Relaxed structures from a DFT study of Se on Sb's site at the intrinsic stacking fault on (111) in GaSb (F-43m)

They can include metastable forms and reference structures, such as a clean host or a free molecule. Learned potentials proposed many of the starting structures, and made any amorphous part.

A guest at one site (Ga96Sb95Se, charge +1), relaxed in r2SCAN:
192
Lattice="13.009 -7.5107 0 0 15.0215 0 0 0 28.3559" pbc="T T T"
Sb 6.511 -3.759 2.642
Sb 10.842 -3.755 2.639
Sb 0 0 2.637
Sb 4.337 -0.001 2.639
Sb 8.673 0 2.632
Sb 2.168 3.755 2.639
Sb 6.498 3.751 2.641
Sb 10.84 3.755 2.639
Sb 0 7.518 2.642
Sb 4.337 7.51 2.632
Sb 8.673 7.509 2.639
Sb 2.169 11.266 2.639
Ga 8.681 -5.012 3.529
Ga 2.168 -1.251 3.519
Ga 6.507 -1.253 3.515
Ga 10.842 -1.249 3.515
Ga 0.001 2.502 3.519
Ga 4.33 2.499 3.53
Ga 8.671 2.502 3.515
Ga 2.169 6.261 3.515
Ga 6.503 6.258 3.515
Ga 10.843 6.26 3.519
Ga 0.001 10.023 3.53
Ga 4.339 10.013 3.515
Sb 8.682 -5.013 6.193
Sb 2.17 -1.253 6.18
Sb 6.508 -1.254 6.171
Sb 10.84 -1.248 6.171
Sb 0 2.505 6.18
Sb 4.327 2.498 6.193
Sb 8.669 2.501 6.171
Sb 2.169 6.263 6.171
Sb 6.501 6.257 6.171
Sb 10.839 6.258 6.18
Sb 0 10.025 6.193
Sb 4.34 10.012 6.171
Ga 4.342 -2.507 7.047
Ga 0 5.014 7.047
Ga 8.668 5.004 7.047
Ga 10.857 -6.268 7.075
Ga 8.677 -2.503 7.056
Ga 2.153 1.243 7.075
Ga 6.504 1.248 7.056
Ga 10.839 1.255 7.056
Ga 4.333 5.008 7.056
Ga 2.171 8.766 7.056
Ga 6.506 8.759 7.056
Ga 0 12.536 7.075
Sb 4.343 -2.508 9.701
Sb 8.671 -2.5 9.711
Sb 6.507 1.25 9.711
Sb 10.837 1.249 9.711
Sb -0.001 5.016 9.701
Sb 4.336 5.011 9.711
Sb 8.664 5.002 9.701
Sb 2.171 8.76 9.712
Sb 6.5 8.761 9.712
Sb 10.835 -6.256 9.751
Sb 2.172 1.254 9.751
Sb -0.001 12.512 9.751
Ga 6.51 -3.758 10.597
Ga 10.845 -3.739 10.594
Ga 0 0 10.628
Ga 4.348 -0.012 10.593
Ga 8.673 0 10.606
Ga 2.164 3.772 10.593
Ga 6.499 3.752 10.596
Ga 10.824 3.751 10.593
Ga 0 7.517 10.597
Ga 4.336 7.511 10.606
Ga 8.66 7.499 10.593
Ga 2.184 11.262 10.593
Se 13.008 -7.511 13.284
Sb 6.514 -3.761 13.266
Sb 10.872 -3.763 13.261
Sb 4.312 -0.024 13.261
Sb 8.672 0 13.276
Sb 2.135 3.747 13.26
Sb 6.494 3.749 13.266
Sb 10.831 3.787 13.26
Sb -0.001 7.522 13.266
Sb 4.336 7.51 13.276
Sb 8.695 7.487 13.261
Sb 2.177 11.297 13.261
Ga 10.857 -6.269 14.162
Ga 4.353 -2.514 14.181
Ga 8.682 -2.52 14.174
Ga 2.148 1.24 14.162
Ga 6.484 1.25 14.174
Ga 10.847 1.268 14.174
Ga -0.001 5.027 14.181
Ga 4.324 4.99 14.174
Ga 8.654 4.996 14.182
Ga 2.159 8.779 14.174
Ga 6.522 8.76 14.174
Ga -0.001 12.537 14.163
Sb 10.864 -6.271 16.831
Sb 4.346 -2.509 16.84
Sb 8.677 -2.506 16.837
Sb 2.147 1.239 16.831
Sb 6.502 1.25 16.837
Sb 10.842 1.256 16.837
Sb 0.001 5.017 16.84
Sb 4.334 5.005 16.837
Sb 8.665 5.002 16.84
Sb 2.169 8.767 16.837
Sb 6.51 8.761 16.837
Sb 0.001 12.543 16.831
Ga 6.514 -3.76 17.732
Ga 10.848 -3.754 17.718
Ga 4.336 -0.005 17.718
Ga 8.674 0 17.726
Ga 2.165 3.756 17.718
Ga 6.498 3.751 17.732
Ga 10.839 3.76 17.718
Ga 0.002 7.52 17.732
Ga 4.338 7.511 17.726
Ga 8.676 7.506 17.718
Ga 2.173 11.27 17.718
Ga 0.001 0 17.764
Sb 6.506 -3.756 20.38
Sb 10.842 -3.762 20.372
Sb 0.001 -0.001 20.404
Sb 4.332 0.002 20.372
Sb 8.673 -0.001 20.376
Sb 2.168 3.749 20.372
Sb 6.505 3.754 20.38
Sb 10.846 3.758 20.372
Sb 0.001 7.511 20.38
Sb 4.337 7.51 20.376
Sb 8.678 7.513 20.372
Sb 2.164 11.268 20.372
Ga 8.674 -5.008 21.263
Ga 2.175 -1.255 21.269
Ga 6.503 -1.25 21.257
Ga 10.842 -1.255 21.257
Ga 0.001 2.509 21.269
Ga 4.337 2.503 21.262
Ga 8.676 2.504 21.257
Ga 2.17 6.256 21.257
Ga 6.508 6.26 21.257
Ga 10.837 6.255 21.269
Ga 0.001 10.015 21.263
Ga 4.335 10.015 21.257
Sb 8.674 -5.008 23.915
Sb 2.171 -1.254 23.921
Sb 6.504 -1.252 23.913
Sb 10.842 -1.254 23.913
Sb 0.001 2.505 23.921
Sb 4.336 2.502 23.915
Sb 8.675 2.504 23.913
Sb 2.169 6.257 23.913
Sb 6.507 6.259 23.913
Sb 10.84 6.257 23.921
Sb 0.001 10.014 23.915
Sb 4.336 10.014 23.913
Ga 10.842 -6.259 24.801
Ga 4.34 -2.505 24.803
Ga 8.673 -2.504 24.796
Ga 2.17 1.252 24.801
Ga 6.506 1.252 24.796
Ga 10.842 1.251 24.796
Ga 0.001 5.009 24.803
Ga 4.338 5.007 24.796
Ga 8.672 5.005 24.803
Ga 2.169 8.761 24.796
Ga 6.505 8.762 24.796
Ga 0.001 12.517 24.801
Sb 10.841 -6.259 27.456
Sb 4.34 -2.506 27.459
Sb 8.674 -2.505 27.452
Sb 2.169 1.251 27.456
Sb 6.505 1.251 27.452
Sb 10.841 1.252 27.452
Sb 0.001 5.01 27.459
Sb 4.336 5.006 27.452
Sb 8.671 5.005 27.459
Sb 2.169 8.763 27.452
Sb 6.506 8.762 27.452
Sb 0.001 12.517 27.456
Ga 6.51 -3.758 28.34
Ga 10.842 -3.756 28.337
Ga 0.001 0 28.336
Ga 4.337 0 28.337
Ga 8.674 0 28.332
Ga 2.169 3.755 28.337
Ga 6.501 3.753 28.34
Ga 10.842 3.755 28.337
Ga 0.001 7.515 28.34
Ga 4.337 7.51 28.332
Ga 8.674 7.51 28.337
Ga 2.169 11.266 28.337

A guest at one site (Ga96Sb95Se, charge +1), relaxed in r2SCAN:
192
Lattice="13.009 -7.5107 0 0 15.0215 0 0 0 28.3559" pbc="T T T"
Sb 6.507 -3.755 2.64
Sb 10.84 -3.755 2.634
Sb 0 0 2.637
Sb 4.337 0 2.637
Sb 8.674 -0.001 2.64
Sb 2.169 3.756 2.637
Sb 6.506 3.756 2.634
Sb 10.84 3.755 2.64
Sb 0.001 7.512 2.64
Sb 4.336 7.512 2.64
Sb 8.672 7.51 2.64
Sb 2.169 11.265 2.634
Ga 8.676 -5.008 3.522
Ga 2.169 -1.253 3.518
Ga 6.505 -1.251 3.52
Ga 10.844 -1.253 3.522
Ga 0 2.505 3.518
Ga 4.338 2.505 3.518
Ga 8.672 2.503 3.522
Ga 2.169 6.259 3.52
Ga 6.503 6.258 3.522
Ga 10.842 6.259 3.52
Ga 0.001 10.017 3.522
Ga 4.337 10.017 3.522
Sb 8.677 -5.009 6.179
Sb 2.169 -1.253 6.176
Sb 6.505 -1.252 6.176
Sb 10.845 -1.253 6.179
Sb -0.001 2.504 6.176
Sb 4.338 2.504 6.176
Sb 8.67 2.502 6.179
Sb 2.169 6.259 6.176
Sb 6.502 6.257 6.179
Sb 10.841 6.259 6.176
Sb 0.001 10.018 6.179
Sb 4.337 10.018 6.179
Ga 2.169 1.252 7.049
Ga 10.846 -6.262 7.063
Ga 4.338 -2.498 7.063
Ga 8.674 -2.503 7.055
Ga 6.502 1.249 7.063
Ga 10.842 1.252 7.055
Ga 0.006 5.006 7.063
Ga 4.333 5.006 7.063
Ga 8.673 5.007 7.055
Ga 2.169 8.763 7.055
Ga 6.506 8.763 7.055
Ga 0 12.523 7.063
Sb 10.846 -6.262 9.723
Sb 4.336 -2.498 9.723
Sb 8.67 -2.502 9.71
Sb 6.499 1.249 9.723
Sb 2.168 1.252 9.711
Sb 10.841 1.252 9.711
Sb 0.005 5.004 9.723
Sb 4.332 5.004 9.723
Sb 8.675 5.008 9.71
Sb 2.168 8.76 9.71
Sb 6.505 8.762 9.711
Sb 0.001 12.524 9.723
Ga 6.505 -3.756 10.597
Ga 10.838 -3.754 10.591
Ga 0.013 0.007 10.617
Ga 4.325 0.007 10.617
Ga 8.673 0 10.597
Ga 2.169 3.741 10.617
Ga 6.508 3.757 10.591
Ga 10.842 3.755 10.597
Ga 0 7.511 10.597
Ga 4.337 7.511 10.597
Ga 8.673 7.511 10.597
Ga 2.169 11.263 10.591
Sb 10.833 -3.751 13.261
Sb 4.341 -0.004 13.311
Sb 8.675 -0.001 13.269
Sb 13.007 0.002 13.269
Sb 2.167 3.761 13.311
Sb 6.511 3.759 13.261
Sb 10.838 3.753 13.269
Sb 4.337 7.513 13.269
Sb 8.669 7.51 13.269
Sb 13.003 7.507 13.311
Sb 2.168 11.257 13.261
Sb 6.506 11.263 13.269
Ga 10.827 -6.248 14.157
Ga 8.667 -2.502 14.163
Ga 12.991 -2.499 14.157
Ga 2.167 1.251 14.19
Ga 6.516 1.262 14.157
Ga 10.839 1.251 14.164
Ga 4.351 5.011 14.157
Ga 8.675 5.008 14.163
Ga 2.167 8.757 14.163
Ga 6.503 8.761 14.164
Ga 0.002 12.5 14.157
Ga 4.332 12.5 14.157
Sb 10.862 -6.236 16.822
Sb 8.664 -2.499 16.831
Sb 13 -2.533 16.822
Se 2.168 1.252 16.84
Sb 6.483 1.274 16.822
Sb 10.841 1.252 16.832
Sb 4.345 4.977 16.822
Sb 8.681 5.012 16.831
Sb 2.168 8.753 16.831
Sb 6.505 8.762 16.832
Sb 0.03 12.525 16.822
Sb 4.306 12.525 16.822
Ga 6.495 -3.743 17.73
Ga 10.826 -3.746 17.74
Ga 0.016 0.009 17.717
Ga 4.321 0.009 17.717
Ga 8.657 0.003 17.73
Ga 2.168 3.738 17.717
Ga 6.52 3.764 17.74
Ga 10.852 3.768 17.73
Ga 0.006 7.496 17.73
Ga 4.332 7.496 17.73
Ga 8.689 7.513 17.73
Ga 2.169 11.249 17.74
Sb 10.835 -3.752 20.385
Sb 0.027 0.016 20.371
Sb 4.308 0.016 20.371
Sb 8.67 0.005 20.377
Sb 13.005 -0.005 20.377
Sb 2.168 3.723 20.371
Sb 6.51 3.758 20.385
Sb 10.846 3.754 20.377
Sb 4.339 7.506 20.377
Sb 8.674 7.516 20.377
Sb 2.168 11.259 20.385
Sb 6.498 11.265 20.377
Ga 6.498 -1.248 21.241
Ga 2.168 6.251 21.241
Ga 10.847 6.263 21.241
Ga 8.669 -5.005 21.268
Ga 12.999 -5.001 21.276
Ga 10.837 -1.249 21.268
Ga 4.346 2.509 21.276
Ga 8.677 2.506 21.268
Ga 6.508 6.261 21.268
Ga 0 10.01 21.269
Ga 4.336 10.01 21.268
Ga 2.168 13.758 21.276
Sb 8.67 -5.006 23.919
Sb 2.168 -1.252 23.924
Sb 10.838 -1.25 23.919
Sb 6.494 -1.246 23.901
Sb -0.001 2.504 23.924
Sb 4.337 2.504 23.924
Sb 8.676 2.505 23.919
Sb 2.168 6.247 23.901
Sb 6.507 6.261 23.919
Sb 10.851 6.265 23.901
Sb 0 10.011 23.919
Sb 4.336 10.011 23.919
Ga 10.839 -6.259 24.802
Ga 4.338 -2.506 24.802
Ga 8.665 -2.499 24.793
Ga 2.169 1.252 24.806
Ga 6.507 1.252 24.802
Ga 10.841 1.252 24.806
Ga -0.001 5.01 24.802
Ga 4.338 5.01 24.802
Ga 8.681 5.012 24.794
Ga 2.169 8.754 24.794
Ga 6.505 8.763 24.806
Ga -0.001 12.516 24.802
Sb 8.669 -2.501 27.449
Sb 8.677 5.01 27.449
Sb 2.168 8.758 27.449
Sb 10.84 -6.26 27.455
Sb 4.338 -2.504 27.455
Sb 2.168 1.252 27.458
Sb 6.506 1.251 27.455
Sb 10.841 1.252 27.458
Sb 0 5.009 27.455
Sb 4.336 5.009 27.455
Sb 6.505 8.763 27.458
Sb -0.001 12.518 27.455
Ga 6.506 -3.755 28.341
Ga 10.839 -3.753 28.333
Ga 0 0 28.339
Ga 4.338 0 28.339
Ga 8.674 0 28.341
Ga 2.169 3.756 28.339
Ga 6.508 3.757 28.333
Ga 10.841 3.756 28.341
Ga 0.001 7.512 28.341
Ga 4.337 7.512 28.341
Ga 8.673 7.511 28.341
Ga 2.169 11.264 28.333

A guest at one site (Ga96Sb95Se, charge +1), relaxed in r2SCAN:
192
Lattice="13.009 -7.5107 0 0 15.0215 0 0 0 28.3559" pbc="T T T"
Sb 6.508 -3.756 2.633
Sb -0.001 -0.001 2.638
Sb 4.338 -0.001 2.638
Sb 8.676 -0.001 2.633
Sb 2.169 3.757 2.638
Sb 10.839 3.754 2.633
Sb 0.001 7.514 2.633
Sb 4.337 7.514 2.633
Sb 8.671 7.51 2.633
Sb 10.851 -3.761 2.653
Sb 6.496 3.75 2.653
Sb 2.169 11.277 2.653
Ga 8.674 -5.01 3.517
Ga 6.509 -1.253 3.512
Ga 10.845 -1.25 3.517
Ga 2.169 -1.233 3.532
Ga 0.017 2.495 3.532
Ga 4.321 2.495 3.532
Ga 8.673 2.501 3.517
Ga 2.169 6.263 3.512
Ga 6.503 6.26 3.517
Ga 10.838 6.257 3.512
Ga -0.001 10.017 3.517
Ga 4.34 10.017 3.517
Sb 13.006 -5.006 6.209
Sb 6.508 -1.254 6.169
Sb 10.838 -1.248 6.174
Sb 4.339 2.505 6.208
Sb 8.677 2.504 6.174
Sb 13.007 2.5 6.174
Sb 2.168 6.263 6.169
Sb 6.507 6.263 6.174
Sb 10.837 6.257 6.169
Sb 4.338 10.01 6.174
Sb 8.668 10.015 6.174
Sb 2.168 13.767 6.209
Ga 4.348 -2.51 7.051
Ga 8.675 -2.504 7.056
Ga 6.516 1.246 7.051
Ga 2.169 1.252 7.088
Ga 10.842 1.252 7.065
Ga 0 5.02 7.051
Ga 4.337 5.02 7.051
Ga 8.671 5.006 7.056
Ga 12.999 5.001 7.051
Ga 2.169 8.765 7.056
Ga 6.505 8.763 7.065
Ga 10.83 8.757 7.051
Sb 10.862 -6.24 9.702
Sb 8.663 -2.499 9.708
Sb 13.002 -2.532 9.702
Se 2.167 1.251 9.721
Sb 6.482 1.271 9.702
Sb 10.84 1.252 9.718
Sb 4.342 4.978 9.702
Sb 8.68 5.012 9.708
Sb 2.168 8.752 9.708
Sb 6.504 8.762 9.718
Sb 0.027 12.527 9.702
Sb 4.308 12.526 9.702
Ga 6.496 -3.741 10.614
Ga 10.826 -3.747 10.614
Ga 0.018 0.01 10.602
Ga 4.318 0.01 10.602
Ga 8.655 0.001 10.613
Ga 2.167 3.735 10.602
Ga 6.519 3.764 10.615
Ga 10.85 3.77 10.614
Ga 0.008 7.496 10.614
Ga 4.328 7.495 10.613
Ga 8.69 7.511 10.614
Ga 2.168 11.249 10.614
Sb 6.501 -3.754 13.277
Sb 10.833 -3.752 13.276
Sb 0.02 0.012 13.271
Sb 4.313 0.012 13.271
Sb 8.668 0 13.277
Sb 2.167 3.729 13.271
Sb 6.51 3.759 13.276
Sb 10.842 3.757 13.277
Sb -0.001 7.507 13.277
Sb 4.334 7.507 13.277
Sb 8.674 7.511 13.277
Sb 2.167 11.257 13.276
Ga 10.84 -6.255 14.161
Ga 8.665 -2.501 14.175
Ga 13.004 -2.508 14.161
Ga 2.166 1.251 14.208
Ga 6.501 1.255 14.16
Ga 10.839 1.251 14.17
Ga 4.337 5.003 14.161
Ga 8.677 5.009 14.175
Ga 2.166 8.755 14.175
Ga 6.502 8.761 14.17
Ga 0.003 12.516 14.161
Ga 4.33 12.516 14.161
Sb 10.845 -6.261 16.83
Sb 4.337 -2.499 16.83
Sb 8.674 -2.504 16.838
Sb 6.501 1.25 16.83
Sb 10.841 1.252 16.836
Sb 0.004 5.005 16.83
Sb 4.333 5.005 16.83
Sb 8.672 5.007 16.839
Sb 2.169 8.764 16.839
Sb 6.505 8.763 16.836
Sb 0.001 12.523 16.83
Sb 2.169 1.252 16.863
Ga 6.504 -3.754 17.723
Ga 10.845 -3.756 17.72
Ga 4.342 -0.002 17.733
Ga 8.672 0.001 17.723
Ga 2.169 3.762 17.733
Ga 6.502 3.754 17.72
Ga 10.843 3.757 17.723
Ga 0.001 7.51 17.723
Ga 4.337 7.51 17.723
Ga 8.675 7.512 17.723
Ga 13.005 7.509 17.733
Ga 2.169 11.27 17.72
Sb 6.503 -3.755 20.375
Sb 10.842 -3.756 20.372
Sb 4.338 -0.001 20.383
Sb 8.671 0.001 20.375
Sb 2.168 3.758 20.383
Sb 6.504 3.755 20.372
Sb 10.842 3.756 20.375
Sb 0 7.51 20.375
Sb 4.336 7.509 20.375
Sb 8.674 7.511 20.375
Sb 13.007 7.51 20.383
Sb 2.168 11.267 20.372
Ga 8.673 -5.006 21.256
Ga 2.169 -1.253 21.261
Ga 6.508 -1.253 21.264
Ga 10.841 -1.252 21.256
Ga -0.001 2.505 21.261
Ga 4.338 2.505 21.261
Ga 8.673 2.505 21.256
Ga 2.169 6.262 21.264
Ga 6.505 6.259 21.257
Ga 10.839 6.258 21.264
Ga 0.001 10.015 21.256
Ga 4.336 10.014 21.257
Sb 8.674 -5.007 23.913
Sb 2.169 -1.252 23.916
Sb 6.508 -1.253 23.92
Sb 10.842 -1.252 23.913
Sb 0 2.504 23.916
Sb 4.337 2.504 23.916
Sb 8.672 2.504 23.913
Sb 2.169 6.262 23.92
Sb 6.505 6.259 23.913
Sb 10.839 6.258 23.92
Sb 0.001 10.015 23.913
Sb 4.336 10.015 23.913
Ga 10.841 -6.258 24.798
Ga 4.337 -2.503 24.798
Ga 8.677 -2.505 24.801
Ga 2.169 1.252 24.795
Ga 6.506 1.252 24.798
Ga 10.842 1.252 24.793
Ga 0.001 5.008 24.798
Ga 4.337 5.008 24.798
Ga 8.67 5.005 24.801
Ga 2.169 8.768 24.801
Ga 6.505 8.763 24.793
Ga 0.001 12.518 24.798
Sb 10.842 1.252 27.449
Sb 6.505 8.763 27.449
Sb 10.841 -6.259 27.455
Sb 4.338 -2.503 27.455
Sb 8.679 -2.507 27.459
Sb 2.169 1.252 27.452
Sb 6.505 1.251 27.455
Sb 0.001 5.008 27.455
Sb 4.336 5.008 27.455
Sb 8.667 5.004 27.459
Sb 2.169 8.77 27.459
Sb 0 12.518 27.455
Ga 6.507 -3.756 28.332
Ga 10.849 -3.759 28.346
Ga 0.002 0.001 28.334
Ga 4.336 0.001 28.334
Ga 8.675 -0.001 28.332
Ga 2.169 3.755 28.334
Ga 6.499 3.752 28.346
Ga 10.84 3.755 28.332
Ga 0.001 7.513 28.332
Ga 4.337 7.513 28.332
Ga 8.672 7.51 28.332
Ga 2.169 11.275 28.346

A guest at one site (Ga96Sb95Se, charge +1), relaxed in r2SCAN:
192
Lattice="13.009 -7.5107 0 0 15.0215 0 0 0 28.3559" pbc="T T T"
Ga 0.001 0.001 0.008
Sb 6.497 -3.75 2.634
Sb 10.835 -3.782 2.624
Se 0 0.001 2.641
Sb 4.316 0.019 2.624
Sb 8.673 0.001 2.638
Sb 2.174 3.729 2.624
Sb 6.511 3.76 2.633
Sb 10.867 3.765 2.624
Sb 0 7.503 2.634
Sb 4.337 7.511 2.638
Sb 8.693 7.53 2.624
Sb 2.142 11.275 2.624
Ga 8.66 -4.999 3.535
Ga 10.847 -1.265 3.531
Ga 2.152 -1.242 3.519
Ga 6.49 -1.249 3.531
Ga 0 2.485 3.519
Ga 4.349 2.511 3.535
Ga 8.682 2.518 3.531
Ga 2.162 6.246 3.531
Ga 6.52 6.261 3.531
Ga 10.858 6.27 3.519
Ga 0 10.001 3.535
Ga 4.328 10.027 3.531
Sb 8.668 -5.004 6.184
Sb 10.838 -1.255 6.18
Sb 2.14 -1.235 6.174
Sb 6.502 -1.247 6.18
Sb 0 2.472 6.174
Sb 4.341 2.507 6.184
Sb 8.677 2.504 6.18
Sb 2.171 6.256 6.18
Sb 6.506 6.264 6.18
Sb 10.868 6.276 6.174
Sb 0 10.01 6.184
Sb 4.331 10.014 6.18
Ga 4.33 -2.499 7.045
Ga 0 5.001 7.044
Ga 8.679 5.012 7.045
Ga 10.83 -6.252 7.078
Ga 8.669 -2.501 7.07
Ga 10.842 1.249 7.07
Ga 2.179 1.259 7.078
Ga 6.507 1.255 7.07
Ga 4.34 5.009 7.07
Ga 2.168 8.76 7.07
Ga 6.502 8.766 7.07
Ga 0 12.507 7.078
Sb 10.84 -6.258 9.725
Sb 4.326 -2.497 9.703
Sb 8.67 -2.502 9.719
Sb 10.841 1.25 9.719
Sb 2.168 1.253 9.725
Sb 6.506 1.254 9.719
Sb -0.001 4.996 9.702
Sb 4.338 5.009 9.719
Sb 8.682 5.014 9.703
Sb 2.167 8.761 9.719
Sb 6.502 8.765 9.719
Sb 0 12.518 9.725
Ga 10.84 -3.752 10.607
Ga 6.497 -3.75 10.598
Ga 0 0.001 10.611
Ga 4.339 0.001 10.607
Ga 8.673 0.001 10.609
Ga 2.169 3.758 10.607
Ga 6.512 3.761 10.598
Ga 10.84 3.754 10.607
Ga 0 7.503 10.598
Ga 4.336 7.512 10.609
Ga 8.67 7.512 10.607
Ga 2.169 11.265 10.607
Sb 6.5 -3.753 13.269
Sb 10.841 -3.754 13.275
Sb -0.001 0 13.278
Sb 4.336 -0.001 13.275
Sb 8.672 0 13.276
Sb 2.167 3.757 13.275
Sb 6.507 3.758 13.269
Sb 10.839 3.756 13.275
Sb -0.001 7.507 13.269
Sb 4.335 7.511 13.276
Sb 8.671 7.51 13.275
Sb 2.168 11.267 13.275
Ga 10.838 -6.258 14.166
Ga 4.335 -2.504 14.17
Ga 8.669 -2.505 14.164
Ga 13.007 -2.503 14.17
Ga 2.168 1.252 14.166
Ga 6.503 1.254 14.164
Ga 10.841 1.25 14.163
Ga 4.337 5.006 14.164
Ga 8.671 5.007 14.17
Ga 13.007 5.006 14.166
Ga 2.165 8.761 14.164
Ga 6.503 8.765 14.163
Sb 10.841 -6.258 16.834
Sb 4.339 -2.503 16.839
Sb 8.673 -2.503 16.833
Sb 2.169 1.253 16.834
Sb 6.505 1.254 16.833
Sb 10.842 1.253 16.833
Sb 0.001 5.01 16.839
Sb 4.337 5.007 16.833
Sb 8.672 5.007 16.839
Sb 2.168 8.764 16.833
Sb 6.506 8.764 16.833
Sb 0.001 12.519 16.834
Ga 6.509 -3.756 17.725
Ga 10.842 -3.754 17.721
Ga 0.001 0.001 17.719
Ga 4.338 0.002 17.721
Ga 8.674 0.001 17.717
Ga 2.17 3.756 17.721
Ga 6.503 3.755 17.725
Ga 10.843 3.756 17.721
Ga 0.001 7.516 17.725
Ga 4.338 7.512 17.717
Ga 8.674 7.513 17.721
Ga 2.169 11.267 17.721
Sb 6.51 -3.758 20.38
Sb 10.841 -3.755 20.376
Sb 0 0.001 20.373
Sb 4.336 0 20.376
Sb 8.673 0.001 20.371
Sb 2.168 3.756 20.376
Sb 6.499 3.753 20.38
Sb 10.84 3.756 20.376
Sb 0 7.518 20.38
Sb 4.336 7.511 20.371
Sb 8.673 7.511 20.376
Sb 2.168 11.267 20.376
Ga 8.68 -5.01 21.267
Ga 2.168 -1.25 21.254
Ga 6.506 -1.252 21.253
Ga 10.841 -1.249 21.253
Ga 0 2.503 21.254
Ga 4.33 2.501 21.267
Ga 8.672 2.504 21.253
Ga 2.169 6.262 21.253
Ga 6.504 6.259 21.253
Ga 10.842 6.26 21.254
Ga 0 10.023 21.267
Ga 4.338 10.015 21.253
Sb 8.682 -5.012 23.929
Sb 2.17 -1.252 23.915
Sb 6.507 -1.252 23.91
Sb 10.841 -1.249 23.91
Sb 0 2.506 23.915
Sb 4.327 2.499 23.929
Sb 8.671 2.503 23.91
Sb 2.168 6.262 23.91
Sb 6.502 6.259 23.91
Sb 10.839 6.259 23.915
Sb 0 10.026 23.929
Sb 4.338 10.014 23.91
Ga 10.858 -6.267 24.809
Ga 4.34 -2.505 24.79
Ga 8.676 -2.502 24.793
Ga 2.152 1.243 24.809
Ga 6.504 1.25 24.793
Ga 10.84 1.255 24.793
Ga 0.001 5.012 24.79
Ga 4.334 5.009 24.793
Ga 8.67 5.006 24.79
Ga 2.17 8.765 24.793
Ga 6.506 8.761 24.793
Ga 0 12.538 24.809
Sb 4.34 -2.505 27.447
Sb 0 5.013 27.447
Sb 8.669 5.006 27.447
Sb 10.838 -6.257 27.485
Sb 8.669 -2.499 27.45
Sb 10.84 1.248 27.45
Sb 2.171 1.254 27.484
Sb 6.509 1.253 27.45
Sb 4.339 5.011 27.45
Sb 2.17 8.759 27.45
Sb 6.5 8.764 27.45
Sb 0 12.516 27.485
Ga 6.507 -3.755 28.335
Ga 10.84 -3.742 28.328
Ga 4.348 -0.004 28.328
Ga 8.673 0.001 28.34
Ga 10.831 3.75 28.328
Ga 2.169 3.769 28.328
Ga 6.503 3.755 28.335
Ga 0.001 7.514 28.335
Ga 4.337 7.512 28.34
Ga 8.662 7.506 28.328
Ga 2.179 11.26 28.328
